Relaxed surfaces of AgHf2Re (Fm-3m)

Miller indices refer to the conventional cell with roughly a = 6.6 Å. A slab's termination, or an adsorbate's site, needn't be the most stable one. Unless it was free, the lattice is the bulk crystal's, which may come from another functional.

A (110) slab (4 Ag, 8 Hf and 4 Re atoms), relaxed in RPBE:
16
Lattice="4.7562 0 0 0 6.7263 0 0 0 22.1343" pbc="T T F"
Ag 0 0 7.415
Hf 2.378 1.759 7.552
Hf 2.378 4.967 7.552
Re 0 3.363 7.722
Re 2.378 0 9.787
Hf 0 1.707 9.84
Hf 0 5.02 9.84
Ag 2.378 3.363 9.985
Ag 0 0 12.15
Hf 2.378 1.657 12.294
Re 0 3.363 12.348
Hf 2.378 5.07 12.294
Re 2.378 0 14.412
Hf 0 1.604 14.583
Hf 0 5.122 14.583
Ag 2.378 3.363 14.72

A (110) slab with H added as an adsorbate (8 Ag, 1 H, 16 Hf and 8 Re atoms), relaxed in RPBE with the first 16 atoms held:
33
Lattice="4.7562 6.7263 0 -4.7562 6.7263 0 0 0 22.1343" pbc="T T F"
Ag 0 0 6.165
Ag 0 6.726 6.165
Hf -2.378 4.967 6.302
Hf 2.378 4.967 6.302
Hf -2.378 8.486 6.302
Hf 2.378 8.486 6.302
Re 0 3.363 6.472
Re 0 10.089 6.472
Re -2.378 6.726 8.537
Re 2.378 6.726 8.537
Hf 0 1.707 8.59
Hf 0 5.02 8.59
Hf 0 8.433 8.59
Hf 0 11.746 8.59
Ag -2.378 3.363 8.735
Ag 2.378 3.363 8.735
Ag -4.742 6.726 10.91
Ag -0.035 6.726 10.928
Hf -2.37 5.052 11.039
Hf 2.38 5.072 11.044
Hf -2.37 8.4 11.039
Hf 2.38 8.38 11.044
Re 0.004 3.358 11.096
Re 0.004 10.095 11.096
Re -2.323 6.726 13.184
Re 2.395 6.726 13.161
Hf -0.016 1.609 13.335
Hf 0.006 5.122 13.341
Hf 0.006 8.331 13.341
Hf -0.016 11.845 13.335
Ag -2.369 3.372 13.47
Ag -2.369 10.081 13.47
H -3.692 6.727 14.401

A (110) slab with H added as an adsorbate (8 Ag, 1 H, 16 Hf and 8 Re atoms), relaxed in RPBE with the first 16 atoms held:
33
Lattice="4.7562 6.7263 0 -4.7562 6.7263 0 0 0 22.1343" pbc="T T F"
Ag 0 0 6.165
Ag 0 6.726 6.165
Hf -2.378 4.967 6.302
Hf 2.378 4.967 6.302
Hf -2.378 8.486 6.302
Hf 2.378 8.486 6.302
Re 0 3.363 6.472
Re 0 10.089 6.472
Re -2.378 6.726 8.537
Re 2.378 6.726 8.537
Hf 0 1.707 8.59
Hf 0 5.02 8.59
Hf 0 8.433 8.59
Hf 0 11.746 8.59
Ag -2.378 3.363 8.735
Ag 2.378 3.363 8.735
Ag 0.002 0.02 10.909
Ag 0.002 6.706 10.909
Hf -2.381 5.07 11.048
Hf 2.382 5.073 11.048
Hf -2.374 8.38 11.048
Hf 2.376 8.383 11.048
Re -0.002 3.363 11.073
Re 0 10.089 11.093
Re -2.382 6.724 13.166
Re 2.374 6.729 13.166
Hf -0.004 1.694 13.342
Hf -0.004 5.033 13.342
Hf -0.001 8.286 13.324
Hf -0.001 11.892 13.324
Ag -2.288 10.089 13.457
Ag 2.284 10.089 13.465
H 0.005 3.363 14.541

A (110) slab with H added as an adsorbate (8 Ag, 1 H, 16 Hf and 8 Re atoms), relaxed in RPBE with the first 16 atoms held:
33
Lattice="4.7562 6.7263 0 -4.7562 6.7263 0 0 0 22.1343" pbc="T T F"
Ag 0 0 6.165
Ag 0 6.726 6.165
Hf -2.378 4.967 6.302
Hf 2.378 4.967 6.302
Hf -2.378 8.486 6.302
Hf 2.378 8.486 6.302
Re 0 3.363 6.472
Re 0 10.089 6.472
Re -2.378 6.726 8.537
Re 2.378 6.726 8.537
Hf 0 1.707 8.59
Hf 0 5.02 8.59
Hf 0 8.433 8.59
Hf 0 11.746 8.59
Ag -2.378 3.363 8.735
Ag 2.378 3.363 8.735
Ag -4.686 6.726 10.922
Ag -0.07 6.726 10.922
Hf -2.378 4.99 11.031
Hf 2.378 5.098 11.048
Hf 2.378 8.355 11.048
Hf -2.378 8.463 11.031
Re 0 3.363 11.096
Re 0 10.089 11.096
Re -2.378 6.726 13.237
Re 2.378 6.726 13.176
Hf 0.032 1.595 13.346
Hf -0.032 5.132 13.346
Hf -0.032 8.321 13.346
Hf 0.032 11.858 13.346
Ag 2.378 3.41 13.472
Ag 2.378 10.043 13.472
H -2.378 6.726 14.958

A (110) slab with OH added as an adsorbate (8 Ag, 1 H, 16 Hf, 1 O and 8 Re atoms), relaxed in RPBE with the first 16 atoms held:
34
Lattice="4.7562 6.7263 0 -4.7562 6.7263 0 0 0 22.1343" pbc="T T F"
Ag 0 0 6.165
Ag 0 6.726 6.165
Hf -2.378 4.967 6.302
Hf 2.378 4.967 6.302
Hf -2.378 8.486 6.302
Hf 2.378 8.486 6.302
Re 0 3.363 6.472
Re 0 10.089 6.472
Re -2.378 6.726 8.537
Re 2.378 6.726 8.537
Hf 0 1.707 8.59
Hf 0 5.02 8.59
Hf 0 8.433 8.59
Hf 0 11.746 8.59
Ag -2.378 3.363 8.735
Ag 2.378 3.363 8.735
Ag 0 0.022 10.911
Ag 0 6.704 10.911
Hf -2.379 5.078 11.042
Hf 2.38 5.077 11.042
Hf -2.377 8.375 11.042
Hf 2.377 8.375 11.042
Re 0 3.363 11.1
Re 0 10.089 11.082
Re -2.375 6.725 13.17
Re 2.381 6.728 13.17
Hf 0 8.269 13.328
Hf 0 11.91 13.328
Hf -0.005 1.681 13.378
Hf -0.005 5.045 13.377
Ag -2.235 10.089 13.4
Ag 2.228 10.09 13.401
O 0.006 3.363 14.788
H -0.255 3.363 15.723

A (110) slab with OH added as an adsorbate (8 Ag, 1 H, 16 Hf, 1 O and 8 Re atoms), relaxed in RPBE with the first 16 atoms held:
34
Lattice="4.7562 6.7263 0 -4.7562 6.7263 0 0 0 22.1343" pbc="T T F"
Ag 0 0 6.165
Ag 0 6.726 6.165
Hf -2.378 4.967 6.302
Hf 2.378 4.967 6.302
Hf -2.378 8.486 6.302
Hf 2.378 8.486 6.302
Re 0 3.363 6.472
Re 0 10.089 6.472
Re -2.378 6.726 8.537
Re 2.378 6.726 8.537
Hf 0 1.707 8.59
Hf 0 5.02 8.59
Hf 0 8.433 8.59
Hf 0 11.746 8.59
Ag -2.378 3.363 8.735
Ag 2.378 3.363 8.735
Ag -4.73 6.726 10.936
Ag -0.034 6.726 10.913
Hf 2.381 5.068 11.03
Hf 2.381 8.385 11.03
Re 0.005 3.349 11.082
Hf -2.362 5.052 11.06
Hf -2.362 8.401 11.06
Re 0.005 10.103 11.082
Re 2.401 6.726 13.131
Re -2.179 6.726 13.182
Hf 0.019 5.117 13.325
Hf 0.019 8.336 13.325
Hf -0.07 1.624 13.368
Hf -0.07 11.828 13.368
Ag -2.373 3.38 13.474
Ag -2.373 10.073 13.474
O -3.86 6.726 14.637
H -3.605 6.726 15.574
